Relaxed structures from a DFT study of the reaction O-Ga(NMe2)2* + H2O → O-Ga(NMe2)(OH)* + HNMe2 (co-reactant's ligand exchange; following O-H* + Ga(NMe2)3 → O-Ga(NMe2)2* + HNMe2; the grafted Ga is bonded to one O and one OH of the surface) on amorphous InGaZnO4 with 6.9 OH per nm²

They can include metastable forms and reference structures, such as a clean host or a free molecule. Learned potentials proposed many of the starting structures, and made any amorphous part.

A slab (C4Ga13H27In12N2O56Zn12), relaxed in r2SCAN+rVV10 with the first 49 atoms held:
126
Lattice="10.829 0 0 0.3179 10.7511 0 0 0 27.5" pbc="T T F"
H 6.159 1.301 6.038
H 9.985 6.903 6
O 6.706 1.677 6.732
H 1.832 8.44 6.737
O 10.09 6.826 6.95
O 8.868 9.608 7.05
H 6.772 5.285 7.134
O 2.513 8.651 7.381
H 3.297 10.146 7.561
Zn 3.717 7.121 7.902
Zn 6.086 3.032 8.03
O 6.423 4.947 7.963
O 2.601 5.678 8.016
In 7.698 0.346 8.124
Zn 0.766 6.134 8.088
Ga 9.493 8.29 8.071
O 3.888 10.652 8.162
O 5.386 7.717 8.442
O 4.489 2.702 9.114
O 0.259 7.92 9.051
O 1.716 3.176 9.243
Zn 1.709 9.127 9.236
Ga 4.83 9.322 9.173
O 7.258 2.042 9.269
In 2.622 1.39 9.402
H 9.552 5.044 9.396
O 10.501 5.272 9.447
O 8.415 7.617 9.45
O 6.345 10.305 9.376
In 3.377 4.463 9.578
In 6.727 6.307 9.645
O 9.246 10.39 9.787
O 0.994 0.127 9.881
O 3.435 8.628 10.243
In 5.629 1.426 10.6
O 8.09 4.944 10.619
O 4.987 5.459 10.582
Ga 10.218 0.599 10.681
O 9.913 2.411 10.734
Zn 8.079 2.971 10.749
In 10.23 7.105 10.838
In 7.68 9.351 10.783
In 0.573 3.853 10.89
O 3.678 0.929 11.12
O 2.184 5.177 11.183
Zn 4.381 7.154 11.381
O 6.286 7.765 11.385
O 6.467 2.804 11.964
Zn 2.419 8.978 11.968
O 0.57 8.493 11.882
O 6.58 0.068 11.992
O 1.52 2.362 12.132
Zn 5.678 4.552 12.249
O 10.406 5.556 12.217
Ga 8.686 4.991 12.427
O 8.773 8.329 12.441
O 9.975 0.329 12.521
Ga 2.869 1.202 12.863
O 3.28 7.319 12.89
Ga 7.131 7.568 13.065
Ga 10.3 9.328 13.091
O 8.927 3.327 13.17
O 7.188 5.734 13.214
In 2.318 5.424 13.285
O 3.026 10.125 13.309
In 10.742 2.16 13.48
In 6.426 1.149 13.673
O 4.312 4.664 13.65
O 4.386 1.702 13.915
O 5.957 8.454 14.14
Zn 4.057 8.628 14.127
O 1.628 1.337 14.475
O 0.989 4.049 14.541
Ga 4.763 3.305 14.774
O 1.418 6.522 14.91
O 10.77 9.583 14.852
O 6.591 2.855 14.997
Ga 8.374 3.303 14.955
H 6.282 5.787 15.009
Zn 1.829 10.316 15.234
O 9.601 1.969 15.345
H 1.884 7.27 15.329
O 7.476 10.691 15.277
O 8.324 7.885 15.5
O 9.155 4.8 15.622
Zn 9.061 0.21 15.734
O 2.948 8.775 15.747
Ga 6.855 8.995 15.669
Ga 0.221 5.314 15.788
O 6.488 5.69 15.952
In 1.696 2.602 16.086
O 3.694 3.401 16.3
Zn 10.189 8.406 16.304
Ga 8.397 6.279 16.435
H 3.518 8.918 16.515
H 3.765 4.281 16.773
O 10.27 6.633 16.912
O 1.471 0.729 17.036
O 5.75 8.462 17.043
O 0.91 4.188 17.233
Ga 5.708 6.662 17.381
O 9.857 10.031 17.376
H 6.668 0.409 17.53
H 2.788 7.253 17.471
H 0.683 0.559 17.568
H 0.277 4.058 17.945
N 4.168 5.728 17.951
H 9.081 10.03 17.957
H 7.346 4.169 18.095
H 6.442 9.845 18.082
N 7.504 6.276 18.225
C 3.023 6.581 18.293
O 7.094 10.551 18.273
H 2.143 5.956 18.466
H 5.155 4.044 18.764
C 7.724 4.929 18.781
H 7.85 8.282 18.771
H 8.797 4.759 18.934
C 4.389 4.769 19.037
H 3.463 4.21 19.216
H 3.194 7.183 19.198
C 8.026 7.281 19.162
H 9.101 7.144 19.307
H 7.225 4.812 19.747
H 4.672 5.242 19.989
H 7.525 7.197 20.132

A slab (C2Ga13H20In12NO56Zn12), relaxed in r2SCAN+rVV10 with the first 49 atoms held:
116
Lattice="10.829 0 0 0.3179 10.7511 0 0 0 27.5" pbc="T T F"
H 6.159 1.301 6.038
H 9.985 6.903 6
O 6.706 1.677 6.732
H 1.831 8.44 6.737
O 10.09 6.826 6.95
O 8.868 9.608 7.05
H 6.772 5.285 7.134
O 2.513 8.651 7.381
H 3.297 10.146 7.561
Zn 3.717 7.121 7.902
Zn 6.086 3.032 8.03
O 6.423 4.947 7.963
O 2.601 5.678 8.016
In 7.698 0.346 8.124
Zn 0.766 6.134 8.088
Ga 9.493 8.29 8.071
O 3.888 10.652 8.162
O 5.386 7.717 8.442
O 4.489 2.702 9.114
O 0.259 7.92 9.051
O 1.716 3.176 9.243
Zn 1.709 9.127 9.236
Ga 4.83 9.322 9.173
O 7.258 2.042 9.269
In 2.622 1.39 9.402
H 9.552 5.044 9.396
O 10.501 5.272 9.447
O 6.345 10.305 9.376
O 8.415 7.617 9.45
In 3.377 4.463 9.578
In 6.727 6.307 9.645
O 9.246 10.389 9.787
O 0.994 0.127 9.881
O 3.435 8.629 10.243
In 5.629 1.426 10.6
O 8.09 4.944 10.619
O 4.987 5.459 10.582
Ga 10.218 0.599 10.681
O 9.913 2.411 10.734
Zn 8.079 2.971 10.749
In 10.23 7.105 10.838
In 7.68 9.351 10.783
In 0.573 3.853 10.89
O 3.678 0.929 11.12
O 2.184 5.177 11.183
Zn 4.381 7.154 11.381
O 6.287 7.765 11.385
O 6.467 2.804 11.964
Zn 2.419 8.977 11.968
O 0.569 8.496 11.882
O 6.592 0.076 11.983
O 1.526 2.363 12.136
Zn 5.659 4.544 12.25
O 10.403 5.554 12.218
Ga 8.683 4.985 12.429
O 8.775 8.329 12.446
O 9.979 0.335 12.523
Ga 2.878 1.197 12.868
O 3.282 7.312 12.895
Ga 7.127 7.575 13.058
Ga 10.301 9.335 13.09
O 8.933 3.326 13.184
O 7.183 5.74 13.208
In 2.306 5.423 13.29
O 3.027 10.117 13.32
In 10.755 2.16 13.488
In 6.453 1.169 13.658
O 4.295 4.645 13.651
O 4.404 1.691 13.904
O 5.968 8.491 14.114
Zn 4.056 8.612 14.146
O 1.642 1.336 14.484
O 0.984 4.05 14.557
Ga 4.767 3.29 14.775
H 6.399 5.755 14.901
O 1.372 6.546 14.896
O 10.775 9.59 14.852
O 6.603 2.87 14.983
Ga 8.389 3.302 14.973
Zn 1.855 10.309 15.239
O 7.542 10.709 15.231
H 1.871 7.267 15.33
O 9.635 1.985 15.371
O 9.149 4.81 15.64
O 8.311 7.916 15.57
Ga 6.852 9.063 15.647
Zn 9.087 0.22 15.742
Ga 0.209 5.322 15.8
O 2.925 8.728 15.766
O 6.499 5.704 15.867
In 1.688 2.601 16.102
O 3.715 3.332 16.311
Zn 10.207 8.383 16.266
Ga 8.377 6.28 16.467
H 3.526 8.88 16.512
H 3.789 4.189 16.796
O 10.247 6.632 16.947
O 5.671 8.563 16.949
O 1.471 0.73 17.046
O 1 4.26 17.221
Ga 5.657 6.771 17.173
O 9.957 10.031 17.372
H 0.662 0.539 17.538
O 4.174 5.808 17.591
H 3.373 6.333 17.684
H 0.516 4.252 18.051
H 6.948 4.254 18.059
H 9.335 9.976 18.101
N 7.332 6.326 18.182
H 7.697 8.32 18.714
C 7.307 4.983 18.788
H 8.31 4.689 19.12
C 7.808 7.324 19.145
H 8.86 7.151 19.395
H 6.638 4.961 19.654
H 7.215 7.287 20.065

A slab (C2Ga13H20In12NO56Zn12), relaxed in r2SCAN+rVV10 with the first 49 atoms held:
116
Lattice="10.829 0 0 0.3179 10.7511 0 0 0 27.5" pbc="T T F"
H 6.159 1.301 6.038
H 9.985 6.903 6
O 6.706 1.677 6.732
H 1.831 8.44 6.737
O 10.09 6.826 6.95
O 8.868 9.608 7.05
H 6.772 5.285 7.134
O 2.513 8.651 7.381
H 3.297 10.146 7.561
Zn 3.717 7.121 7.902
Zn 6.086 3.032 8.03
O 6.423 4.947 7.963
O 2.601 5.678 8.016
In 7.698 0.346 8.124
Zn 0.766 6.134 8.088
Ga 9.493 8.29 8.071
O 3.888 10.652 8.162
O 5.386 7.717 8.442
O 4.489 2.702 9.114
O 0.259 7.92 9.051
O 1.716 3.176 9.243
Zn 1.709 9.127 9.236
Ga 4.83 9.322 9.173
O 7.258 2.042 9.269
In 2.622 1.39 9.402
H 9.552 5.044 9.396
O 10.501 5.272 9.447
O 6.345 10.305 9.376
O 8.415 7.617 9.45
In 3.377 4.463 9.578
In 6.727 6.307 9.645
O 9.246 10.389 9.787
O 0.994 0.127 9.881
O 3.435 8.629 10.243
In 5.629 1.426 10.6
O 8.09 4.944 10.619
O 4.987 5.459 10.582
Ga 10.218 0.599 10.681
O 9.913 2.411 10.734
Zn 8.079 2.971 10.749
In 10.23 7.105 10.838
In 7.68 9.351 10.783
In 0.573 3.853 10.89
O 3.678 0.929 11.12
O 2.184 5.177 11.183
Zn 4.381 7.154 11.381
O 6.287 7.765 11.385
O 6.467 2.804 11.964
Zn 2.419 8.977 11.968
O 0.571 8.495 11.88
O 6.586 0.074 11.986
O 1.523 2.361 12.132
Zn 5.667 4.548 12.25
O 10.403 5.555 12.219
Ga 8.682 4.986 12.431
O 8.778 8.328 12.437
O 9.974 0.334 12.52
Ga 2.873 1.198 12.864
O 3.277 7.314 12.892
Ga 7.134 7.574 13.063
Ga 10.299 9.334 13.084
O 8.93 3.322 13.177
O 7.187 5.738 13.222
In 2.311 5.425 13.289
O 3.027 10.12 13.316
In 10.749 2.16 13.482
In 6.44 1.161 13.663
O 4.304 4.658 13.653
O 4.394 1.696 13.909
O 5.962 8.483 14.115
Zn 4.058 8.616 14.136
O 1.634 1.335 14.477
O 0.994 4.05 14.546
Ga 4.762 3.296 14.773
O 10.78 9.594 14.844
O 1.394 6.536 14.916
O 6.596 2.87 14.98
Ga 8.382 3.293 14.966
H 6.391 5.771 14.977
Zn 1.857 10.308 15.232
O 7.527 10.698 15.238
O 9.626 1.976 15.364
H 1.89 7.258 15.351
O 8.319 7.901 15.496
O 9.159 4.799 15.618
Ga 6.855 9.04 15.648
Zn 9.075 0.215 15.736
Ga 0.218 5.309 15.797
O 2.94 8.74 15.758
O 6.524 5.707 15.939
In 1.691 2.598 16.091
Zn 10.212 8.377 16.239
O 3.695 3.387 16.298
Ga 8.399 6.279 16.42
H 3.537 8.893 16.507
H 3.787 4.255 16.78
O 10.242 6.631 16.925
O 1.489 0.724 17.038
O 5.695 8.533 16.967
O 0.913 4.195 17.236
Ga 5.675 6.756 17.262
O 9.922 10.007 17.361
H 0.693 0.539 17.553
H 2.76 7.144 17.71
H 0.294 4.09 17.963
N 4.288 5.709 17.955
O 7.434 6.398 18.098
H 9.281 9.952 18.073
C 3.122 6.438 18.459
H 5.609 4.18 18.561
H 2.31 5.734 18.664
H 7.794 7.022 18.733
C 4.755 4.738 18.949
H 3.955 4.021 19.166
H 3.334 6.993 19.385
H 5.051 5.205 19.9

A slab (C2Ga13H20In12NO56Zn12), relaxed in r2SCAN+rVV10 with the first 49 atoms held:
116
Lattice="10.829 0 0 0.3179 10.7511 0 0 0 27.5" pbc="T T F"
H 6.159 1.301 6.038
H 9.985 6.903 6
O 6.706 1.677 6.732
H 1.831 8.44 6.737
O 10.09 6.826 6.95
O 8.868 9.608 7.05
H 6.772 5.285 7.134
O 2.513 8.651 7.381
H 3.297 10.146 7.561
Zn 3.717 7.121 7.902
Zn 6.086 3.032 8.03
O 6.423 4.947 7.963
O 2.601 5.678 8.016
In 7.698 0.346 8.124
Zn 0.766 6.134 8.088
Ga 9.493 8.29 8.071
O 3.888 10.652 8.162
O 5.386 7.717 8.442
O 4.489 2.702 9.114
O 0.259 7.92 9.051
O 1.716 3.176 9.243
Zn 1.709 9.127 9.236
Ga 4.83 9.322 9.173
O 7.258 2.042 9.269
In 2.622 1.39 9.402
H 9.552 5.044 9.396
O 10.501 5.272 9.447
O 6.345 10.305 9.376
O 8.415 7.617 9.45
In 3.377 4.463 9.578
In 6.727 6.307 9.645
O 9.246 10.389 9.787
O 0.994 0.127 9.881
O 3.435 8.629 10.243
In 5.629 1.426 10.6
O 8.09 4.944 10.619
O 4.987 5.459 10.582
Ga 10.218 0.599 10.681
O 9.913 2.411 10.734
Zn 8.079 2.971 10.749
In 10.23 7.105 10.838
In 7.68 9.351 10.783
In 0.573 3.853 10.89
O 3.678 0.929 11.12
O 2.184 5.177 11.183
Zn 4.381 7.154 11.381
O 6.287 7.765 11.385
O 6.467 2.804 11.964
Zn 2.419 8.977 11.968
O 0.569 8.497 11.88
O 6.592 0.076 11.984
O 1.526 2.363 12.137
Zn 5.659 4.544 12.25
O 10.403 5.554 12.218
Ga 8.683 4.985 12.429
O 8.776 8.328 12.446
O 9.979 0.335 12.523
Ga 2.877 1.197 12.868
O 3.282 7.313 12.895
Ga 7.127 7.575 13.058
Ga 10.302 9.334 13.09
O 8.934 3.326 13.184
O 7.183 5.74 13.207
In 2.305 5.425 13.29
O 3.028 10.116 13.32
In 10.755 2.16 13.489
In 6.452 1.166 13.66
O 4.294 4.646 13.651
O 4.404 1.691 13.904
O 5.968 8.491 14.115
Zn 4.056 8.613 14.147
O 1.642 1.336 14.483
O 0.989 4.05 14.558
Ga 4.768 3.29 14.774
H 6.402 5.754 14.9
O 1.352 6.557 14.881
O 10.775 9.591 14.851
O 6.604 2.869 14.982
Ga 8.389 3.301 14.973
Zn 1.855 10.308 15.24
O 7.541 10.708 15.234
H 1.863 7.264 15.323
O 9.633 1.984 15.372
O 9.152 4.809 15.64
O 8.313 7.914 15.569
Ga 6.853 9.06 15.648
Zn 9.085 0.219 15.743
Ga 0.21 5.322 15.798
O 2.924 8.725 15.765
O 6.502 5.701 15.866
In 1.694 2.601 16.101
O 3.719 3.331 16.313
Zn 10.21 8.381 16.265
Ga 8.38 6.279 16.468
H 3.524 8.876 16.512
H 3.794 4.187 16.799
O 10.25 6.631 16.948
O 5.672 8.557 16.949
O 1.474 0.729 17.045
O 1.004 4.261 17.22
Ga 5.66 6.765 17.174
O 9.959 10.029 17.372
H 0.665 0.539 17.538
O 4.176 5.8 17.589
H 3.377 6.323 17.7
H 0.515 4.248 18.046
H 6.967 4.248 18.056
H 9.341 9.973 18.104
N 7.336 6.323 18.182
H 7.688 8.318 18.718
C 7.316 4.98 18.788
H 8.318 4.692 19.126
C 7.809 7.322 19.146
H 8.863 7.156 19.391
H 6.641 4.953 19.649
H 7.22 7.277 20.069
